Relaxed surfaces of ZnAu2Al2 (P-3m1)

Miller indices refer to the conventional cell with roughly a = 4.3 Å, c = 5.2 Å. A slab's termination, or an adsorbate's site, needn't be the most stable one. Unless it was free, the lattice is the bulk crystal's, which may come from another functional.

A (01-11) slab (10 Al, 10 Au and 5 Zn atoms), relaxed in r2SCAN:
25
Lattice="4.3325 0 0 -2.1662 6.5043 0 0 0 28.5031" pbc="T T F"
Al 2.166 3.819 7.565
Zn 0 0.063 7.913
Au 0 5.082 7.852
Au 2.166 1.465 8.462
Al 0 2.811 9.048
Al 0 5.817 10.293
Au 0 0.659 10.804
Zn 2.166 2.152 11.141
Au 0 3.66 11.604
Al 2.166 5.04 12.162
Al 0 1.448 13.297
Au 2.166 2.816 13.833
Zn 0 4.329 14.252
Au 2.166 5.841 14.67
Al 2.166 0.705 15.206
Al 2.166 3.618 16.341
Au 0 4.998 16.899
Zn 0 0.001 17.363
Au 2.166 1.494 17.699
Al 0 2.841 18.21
Al 0 5.847 19.455
Au 0 0.689 20.041
Zn 2.166 2.09 20.59
Au 0 3.576 20.651
Al 2.166 4.838 20.938

A (0001) slab (12 Al, 12 Au and 6 Zn atoms), relaxed in r2SCAN:
30
Lattice="4.3325 0 0 0 7.5041 0 0 0 30.1591" pbc="T T F"
Zn 0 7.432 7.653
Au 0 2.49 8.132
Au 2.166 6.143 8.157
Al 2.166 1.241 8.592
Al 0 4.912 8.797
Al 0 2.511 10.642
Al 2.166 6.155 10.643
Au 2.166 1.196 11.162
Au 0 4.976 11.413
Zn 0 0.038 12.376
Zn 2.166 3.669 12.413
Au 2.166 6.249 13.412
Au 0 2.502 13.478
Al 2.166 1.251 14.142
Al 0 5.003 14.21
Al 2.166 6.253 15.949
Al 0 2.501 16.017
Au 2.166 1.25 16.681
Au 0 5.007 16.747
Zn 0 0.083 17.747
Zn 2.166 3.714 17.783
Au 2.166 6.28 18.746
Au 0 2.556 18.997
Al 2.166 1.241 19.518
Al 0 5.101 19.516
Al 2.166 6.344 21.362
Al 0 2.511 21.567
Au 2.166 1.262 22.027
Au 0 5.113 22.002
Zn 2.166 3.824 22.506

A (01-12) slab (24 Al, 24 Au and 12 Zn atoms), relaxed in r2SCAN:
60
Lattice="8.6649 0 0 0 9.1945 0 0 0 27.2286" pbc="T T F"
Al 0 6.253 7.228
Al 4.332 6.372 7.399
Au 2.16 7.591 7.387
Au 6.505 7.591 7.387
Zn 0 8.96 7.673
Au 0 4.556 9.081
Al 2.193 0.183 9.246
Al 6.472 0.183 9.246
Zn 2.181 3.018 9.171
Zn 6.484 3.018 9.171
Au 4.332 4.556 9.201
Al 2.161 5.972 9.289
Al 6.504 5.972 9.289
Au 0 1.633 9.437
Au 4.332 1.581 9.41
Au 2.144 7.72 11.261
Au 6.521 7.72 11.261
Al 4.332 9.14 11.325
Al 0 0.017 11.359
Zn 0 6.092 11.417
Al 0 3.12 11.535
Al 4.332 3.113 11.53
Zn 4.332 6.146 11.462
Au 2.175 4.564 11.609
Au 6.49 4.564 11.609
Au 0 1.542 13.53
Au 4.332 1.509 13.472
Al 2.167 3.001 13.587
Al 6.498 3.001 13.587
Al 2.167 6.178 13.641
Al 6.498 6.178 13.641
Zn 2.157 9.187 13.614
Zn 6.508 9.187 13.614
Au 0 7.637 13.699
Au 4.332 7.669 13.757
Au 2.175 4.615 15.62
Au 6.49 4.615 15.62
Al 0 6.059 15.694
Al 4.332 6.066 15.698
Zn 4.332 3.032 15.766
Zn 0 3.086 15.812
Al 4.332 0.038 15.904
Al 0 9.162 15.87
Au 2.144 1.459 15.968
Au 6.521 1.459 15.968
Au 0 7.546 17.792
Au 4.332 7.597 17.818
Al 2.161 3.207 17.94
Al 6.504 3.207 17.94
Au 4.332 4.622 18.028
Al 2.193 8.995 17.983
Al 6.472 8.995 17.983
Au 0 4.622 18.148
Zn 2.181 6.161 18.058
Zn 6.484 6.161 18.058
Zn 0 0.219 19.556
Au 2.16 1.588 19.841
Au 6.505 1.588 19.841
Al 4.332 2.806 19.829
Al 0 2.925 20

A (11-20) slab (12 Al, 12 Au and 6 Zn atoms), relaxed in r2SCAN:
30
Lattice="5.313 0 0 0 7.5041 0 0 0 25.0512" pbc="T T F"
Zn 0 0 6.874
Au 4.395 2.467 7.112
Al 1.79 2.568 7.124
Al 3.523 4.936 7.124
Au 0.918 5.038 7.112
Al 3.492 1.247 9.183
Al 1.821 6.257 9.183
Au 0.967 1.223 9.324
Zn 0 3.752 9.273
Au 4.346 6.281 9.324
Al 1.794 2.502 11.444
Au 4.303 2.486 11.41
Au 1.01 5.018 11.41
Al 3.519 5.003 11.444
Zn 0 0 11.493
Au 1.01 1.266 13.641
Al 3.519 1.251 13.607
Zn 0 3.752 13.558
Au 4.303 6.238 13.641
Al 1.794 6.254 13.607
Au 4.346 2.529 15.727
Au 0.967 4.976 15.727
Zn 0 0 15.778
Al 1.821 2.505 15.868
Al 3.492 4.999 15.868
Al 3.523 1.184 17.927
Au 0.918 1.286 17.939
Au 4.395 6.219 17.939
Al 1.79 6.32 17.927
Zn 0 3.752 18.177
